Relaxed point defects in ZnHfN2 (P3m1)

Each is one defect in a periodic cell, named by the atoms that it adds and removes. Nearby atoms may have rearranged, and its site needn't be the most stable one. Unless it was free, the lattice is the bulk crystal's, which may come from another functional.

One interstitial S atom (Hf18N36SZn18, charge -1, atomic moments summing to 0.7 μB), loosely relaxed in r2SCAN:
73
Lattice="9.7379 0 0 4.869 8.4333 0 0 0 10.5617" pbc="T T T"
Zn 11.382 2.857 0.036
Zn 8.169 8.428 0.042
Zn 14.591 8.423 0.016
N 1.661 0.96 0.974
N 4.924 0.974 0.985
N 8.118 0.975 1.009
N 3.306 3.775 0.981
N 6.525 3.766 1.039
N 9.732 3.786 0.994
N 4.901 6.546 1.007
N 8.143 6.54 0.995
N 11.399 6.583 0.988
Hf 3.266 1.885 2.299
Hf 9.744 1.887 2.28
Hf 11.371 4.716 2.284
Hf 6.506 7.49 2.283
Hf 9.765 7.491 2.288
Hf 6.491 1.885 2.356
Hf 4.882 4.685 2.359
Hf 8.122 4.689 2.383
Hf 12.987 7.494 2.429
N 0.042 0.026 3.148
N 11.397 2.878 3.176
N 8.185 8.432 3.187
N 6.456 0.036 3.309
N 4.872 2.817 3.335
N 8.149 2.815 3.334
N 3.259 5.57 3.309
N 9.761 5.636 3.329
N 6.512 5.651 3.338
Zn 11.375 3.171 5.098
Zn 14.035 8.095 5.05
Zn 8.415 8.272 5.11
S 1.376 0.826 5.228
Zn 4.792 2.764 5.285
Zn 8.13 2.794 5.271
Zn 6.489 5.643 5.278
Zn 9.716 5.615 5.273
Zn 12.944 5.681 5.255
Zn 11.392 8.368 5.254
N 4.85 0.919 6.308
N 3.218 3.746 6.306
N 6.496 3.75 6.303
N 9.75 3.74 6.3
N 11.314 6.537 6.322
N 8.106 6.583 6.308
N 8.086 0.976 6.371
N 4.895 6.521 6.377
N 1.736 0.98 6.838
Hf 6.476 1.86 7.616
Hf 4.853 4.672 7.611
Hf 8.093 4.663 7.644
Hf 9.711 1.859 7.686
Hf 11.339 4.675 7.663
Hf 6.473 7.47 7.721
Hf 9.727 7.486 7.666
Hf 12.966 7.487 7.663
Hf 3.236 1.865 7.895
N 4.932 2.846 8.637
N 8.092 2.824 8.626
N 6.494 5.58 8.632
N 9.718 5.613 8.606
N 12.975 5.613 8.608
N 11.349 8.431 8.613
N 11.331 2.872 8.701
N 8.155 8.378 8.71
N 14.552 8.405 8.661
Zn 6.54 0.028 10.54
Zn 8.11 2.839 10.547
Zn 3.301 5.641 10.536
Zn 9.735 5.62 10.527
Zn 4.933 2.846 10.557
Zn 6.52 5.595 10.553

One interstitial S atom (Hf18N36SZn18, charge +1, atomic moments summing to 0.8 μB), loosely relaxed in r2SCAN:
73
Lattice="9.7379 0 0 4.869 8.4333 0 0 0 10.5617" pbc="T T T"
Zn 9.669 0.001 0.004
Zn 1.641 2.8 0.018
Zn 8.041 2.815 0.009
Zn 6.444 5.653 0.004
Zn 9.696 5.673 0.004
Zn 12.946 5.679 0.007
N 6.44 3.768 1.048
N 9.707 3.776 1.033
N 8.082 6.609 1.047
N 1.589 0.955 1.067
N 8.052 0.958 1.053
N 3.222 3.781 1.065
N 4.833 6.589 1.056
N 11.318 6.617 1.052
N 4.814 0.982 1.536
Hf 9.693 1.891 2.349
Hf 8.064 4.699 2.35
Hf 11.307 4.692 2.348
Hf 4.818 4.704 2.418
Hf 6.439 7.511 2.418
Hf 12.935 7.51 2.418
Hf 6.479 1.895 2.532
Hf 9.699 7.478 2.503
Hf 3.173 1.899 2.57
N 9.697 0.032 3.348
N 6.462 5.638 3.345
N 12.933 5.638 3.345
N 6.484 0.002 3.428
N 4.834 2.868 3.429
N 8.113 2.857 3.36
N 11.262 2.864 3.369
N 9.692 5.604 3.357
N 8.049 8.43 3.427
Zn 9.731 0.041 5.274
Zn 4.871 2.824 5.34
Zn 8.151 2.835 5.291
Zn 11.317 2.836 5.299
Zn 6.522 5.604 5.268
Zn 9.735 5.582 5.288
Zn 12.945 5.604 5.271
Zn 8.105 8.422 5.338
Zn 11.377 8.42 5.338
N 4.866 0.946 6.315
N 1.608 0.96 6.312
N 8.141 0.966 6.305
N 3.226 3.76 6.31
N 6.515 3.764 6.303
N 9.738 3.756 6.348
N 8.12 6.538 6.303
N 11.357 6.531 6.303
N 4.874 6.561 6.276
Hf 3.215 1.871 7.609
Hf 6.504 1.861 7.602
Hf 4.857 4.7 7.585
Hf 6.456 7.472 7.584
Hf 9.736 7.468 7.601
Hf 12.993 7.469 7.601
Hf 9.726 1.865 7.683
Hf 8.097 4.675 7.676
Hf 11.35 4.672 7.683
N 4.876 2.855 8.522
N 8.072 8.396 8.514
N 11.411 8.401 8.486
N 1.632 2.802 8.641
N 8.098 2.803 8.634
N 3.254 5.621 8.631
N 6.473 5.629 8.626
N 9.732 5.634 8.631
N 4.869 8.421 8.628
Zn 4.81 3.34 10.406
Zn 7.624 8.231 10.401
Zn 11.672 8.263 10.403
S 4.756 1.001 10.498

One interstitial S atom (Hf18N36SZn18, charge +3, atomic moments summing to 0.7 μB), loosely relaxed in r2SCAN:
73
Lattice="9.7379 0 0 4.869 8.4333 0 0 0 10.5617" pbc="T T T"
Zn 8.37 2.662 0.027
Zn 6.498 5.91 0.032
Zn 14.555 8.395 0.026
S 4.013 2.361 0.133
N 4.722 1.164 1.047
N 11.346 6.554 1.038
N 1.566 0.906 1.139
N 8.078 0.914 1.061
N 3.35 3.576 1.064
N 9.781 3.736 1.06
N 6.562 3.798 1.085
N 4.836 6.546 1.067
N 8.131 6.603 1.063
Hf 6.491 1.885 2.403
Hf 4.88 4.683 2.423
Hf 8.068 4.658 2.362
Hf 11.289 4.667 2.398
Hf 9.685 7.426 2.402
Hf 12.93 7.465 2.415
Hf 9.706 1.831 2.466
Hf 6.436 7.493 2.463
Hf 3.189 1.839 2.677
N 6.433 0.005 3.31
N 8.085 2.817 3.35
N 12.956 5.576 3.32
N 4.869 2.812 3.391
N 11.292 2.827 3.425
N 6.49 5.601 3.356
N 9.744 5.623 3.351
N 8.096 8.372 3.425
N 14.558 8.407 3.401
Zn 4.836 2.79 5.31
Zn 8.102 2.815 5.277
Zn 6.488 5.614 5.281
Zn 9.712 5.606 5.298
Zn 12.896 5.604 5.259
Zn 11.3 8.366 5.251
Zn 14.568 8.41 5.331
Zn 11.307 2.802 5.361
Zn 8.077 8.39 5.361
N 4.828 0.902 6.317
N 8.09 0.923 6.308
N 3.193 3.735 6.317
N 9.693 3.734 6.345
N 6.489 3.751 6.272
N 4.84 6.55 6.313
N 8.077 6.532 6.347
N 11.324 6.542 6.315
N 1.584 0.918 6.382
Hf 6.446 1.794 7.505
Hf 4.779 4.682 7.506
Hf 8.083 4.667 7.608
Hf 12.925 7.461 7.646
Hf 3.193 1.843 7.7
Hf 9.675 1.836 7.67
Hf 11.302 4.656 7.684
Hf 6.433 7.463 7.68
Hf 9.681 7.459 7.683
N 4.905 2.831 8.47
N 11.298 2.789 8.639
N 9.688 5.595 8.635
N 12.951 5.597 8.616
N 8.063 8.397 8.647
N 11.319 8.419 8.611
N 8.005 2.803 8.681
N 6.427 5.534 8.682
N 14.556 8.407 8.654
Zn 6.185 3.569 9.748
Zn 11.145 2.631 10.543
Zn 13.002 5.729 10.519
Zn 11.499 8.357 10.503
Zn 9.74 5.614 10.554
Zn 7.889 8.339 10.558

One interstitial S atom (Hf18N36SZn18, charge +5, atomic moments summing to 0.6 μB), loosely relaxed in r2SCAN:
73
Lattice="9.7379 0 0 4.869 8.4333 0 0 0 10.5617" pbc="T T T"
Zn 1.712 2.876 0.03
Zn 4.772 2.887 0.021
Zn 6.015 5.325 0.001
S 3.265 0.28 0.147
Zn 12.989 5.652 0.051
N 1.958 0.969 0.837
N 4.566 0.987 0.834
N 8.137 7.262 0.84
N 8.119 0.96 1.067
N 6.426 3.677 1.082
N 9.791 3.697 1.092
N 4.87 6.6 1.087
N 11.365 6.598 1.091
N 3.243 3.824 1.158
Hf 8.095 4.629 2.35
Hf 6.512 1.918 2.385
Hf 9.674 1.919 2.399
Hf 6.471 7.499 2.45
Hf 12.967 7.518 2.438
Hf 4.824 4.682 2.492
Hf 11.368 4.687 2.491
Hf 9.738 7.495 2.465
Hf 3.23 1.931 2.59
N 6.458 0.043 3.349
N 9.758 0.041 3.345
N 8.096 2.828 3.35
N 9.665 5.648 3.324
N 6.543 5.65 3.317
N 3.242 0.023 3.401
N 4.899 2.81 3.417
N 11.31 2.811 3.417
N 12.976 5.66 3.439
Zn 3.247 0.067 5.33
Zn 6.504 0.09 5.29
Zn 9.729 0.088 5.288
Zn 8.115 2.791 5.297
Zn 6.494 5.677 5.264
Zn 9.726 5.674 5.271
Zn 4.883 2.839 5.353
Zn 11.343 2.836 5.355
Zn 12.982 5.668 5.358
N 8.119 0.979 6.323
N 6.487 3.811 6.312
N 9.738 3.81 6.321
N 1.66 0.978 6.419
N 4.843 0.984 6.421
N 3.244 3.8 6.405
N 4.901 6.628 6.359
N 11.325 6.633 6.367
N 8.115 6.654 6.396
Hf 8.099 4.649 7.496
Hf 6.394 7.521 7.588
Hf 9.814 7.531 7.586
Hf 6.489 1.911 7.719
Hf 9.727 1.904 7.719
Hf 3.236 1.984 7.706
Hf 4.846 4.726 7.709
Hf 11.362 4.727 7.7
Hf 12.974 7.561 7.691
N 8.117 2.883 8.631
N 6.489 0.048 8.658
N 9.734 0.043 8.66
N 4.881 2.878 8.666
N 11.348 2.884 8.673
N 6.516 5.682 8.696
N 9.709 5.684 8.694
N 12.977 5.685 8.67
N 3.255 0.158 9.138
Zn 8.112 6.174 9.793
Zn 8.108 2.822 10.543
Zn 10.241 5.332 10.544
Zn 14.5 8.343 10.552
Zn 11.443 8.353 10.556
